Relaxed point defects in SrMg5Ge2 (Immm)

Each is one defect in a periodic cell, named by the atoms that it adds and removes. Nearby atoms may have rearranged, and its site needn't be the most stable one. Unless it was free, the lattice is the bulk crystal's, which may come from another functional.

One interstitial F atom (FGe16Mg40Sr8), relaxed in LDA with the lattice free:
65
Lattice="-8.5138 8.0141 0 -0.0053 -8.0197 10.429 17.0276 -16.0282 20.8581" pbc="T T T"
Mg -6.348 5.48 1.544
Mg 0.02 -1.474 3.602
Mg -4.253 1.474 3.616
Mg -2.107 0.004 5.184
Sr -6.37 4.011 5.182
Mg -4.233 1.477 6.748
Mg 0.016 -1.484 6.756
Ge 0.025 -4.009 7.688
Ge -6.371 -0.002 7.891
Ge -2.109 0 7.892
Mg 2.192 -5.477 8.794
Mg -2.114 -2.531 8.828
Mg 2.15 -2.528 8.819
F -0.968 -5.807 10.394
Mg 0.049 -4.008 10.394
Sr -4.236 0.01 10.394
Mg 2.192 -5.477 11.994
Mg -2.114 -2.531 11.96
Mg 2.15 -2.528 11.969
Mg -2.115 -5.493 12.052
Ge 2.143 -8.016 12.897
Ge 6.405 -8.014 12.896
Ge -4.24 -4.012 13.112
Ge 0.025 -4.009 13.1
Mg 4.277 -9.493 14.034
Mg 8.53 -9.498 14.032
Mg 4.281 -6.537 14.04
Mg 0.027 -6.536 14.052
Mg 2.138 -8.025 15.605
Mg 6.406 -8.01 15.604
Sr -2.11 -4.007 15.623
Sr 2.144 -4.003 15.605
Mg 4.272 -9.492 17.182
Mg 8.534 -9.488 17.186
Mg 0.016 -6.541 17.19
Mg 4.26 -6.54 17.172
Ge 4.281 -12.019 18.11
Ge 8.536 -12.018 18.119
Ge 2.139 -8.02 18.31
Ge 6.386 -8.021 18.309
Mg 6.406 -10.547 19.25
Mg 10.68 -10.548 19.244
Mg 6.402 -13.504 19.253
Mg 10.663 -13.507 19.252
Mg 4.274 -12.02 20.823
Mg 8.539 -12.034 20.823
Mg 12.779 -12.036 20.823
Sr 4.225 -8.058 20.823
Sr 0.012 -8.013 20.823
Sr 8.543 -8.046 20.823
Mg 6.402 -13.504 22.393
Mg 10.663 -13.507 22.394
Mg 6.406 -10.547 22.396
Ge 10.653 -16.034 23.336
Ge 14.9 -16.035 23.337
Ge 4.281 -12.019 23.535
Ge 8.536 -12.018 23.527
Mg 12.786 -17.506 24.464
Mg 8.53 -14.555 24.456
Mg 10.652 -16.039 26.04
Sr 6.404 -12.021 26.023
Mg 12.791 -17.507 27.612
Mg 8.541 -14.55 27.594
Ge 12.788 -20.041 28.534
Mg 14.913 -21.522 29.594
